Relaxed structures: NbVNi12In2

In NbVNi12In2, every Nb atom was replaced by Cr, Mo or Ta. Each began in the structure of NbVNi12In2, and the atoms and the lattice relaxed within its symmetry.

VCrNi12In2 (I4/mmm), spin-polarized, relaxed in PBEsol (VASP):
{"group": "I4/mmm", "cell": {"a": 5.078, "c": 14.316}, "sites": [["Cr", "2a", 0, 0, 0], ["In", "4e", 0, 0, 0.2508], ["Ni", "4c", 0, 0.5, 0], ["Ni", "4d", 0, 0.5, 0.25], ["Ni", "16m", 0.249, 0.249, 0.1152], ["V", "2b", 0, 0, 0.5]]}

VMoNi12In2 (I4/mmm), relaxed in PBEsol (VASP):
{"group": "I4/mmm", "cell": {"a": 5.111, "c": 14.422}, "sites": [["In", "4e", 0, 0, 0.2484], ["Mo", "2a", 0, 0, 0], ["Ni", "4c", 0, 0.5, 0], ["Ni", "4d", 0, 0.5, 0.25], ["Ni", "16m", 0.2471, 0.2471, 0.3834], ["V", "2b", 0, 0, 0.5]]}

TaVNi12In2 (I4/mmm), relaxed in PBEsol (VASP):
{"group": "I4/mmm", "cell": {"a": 5.13, "c": 14.448}, "sites": [["In", "4e", 0, 0, 0.2465], ["Ni", "4c", 0, 0.5, 0], ["Ni", "4d", 0, 0.5, 0.25], ["Ni", "16m", 0.244, 0.244, 0.3821], ["Ta", "2a", 0, 0, 0], ["V", "2b", 0, 0, 0.5]]}
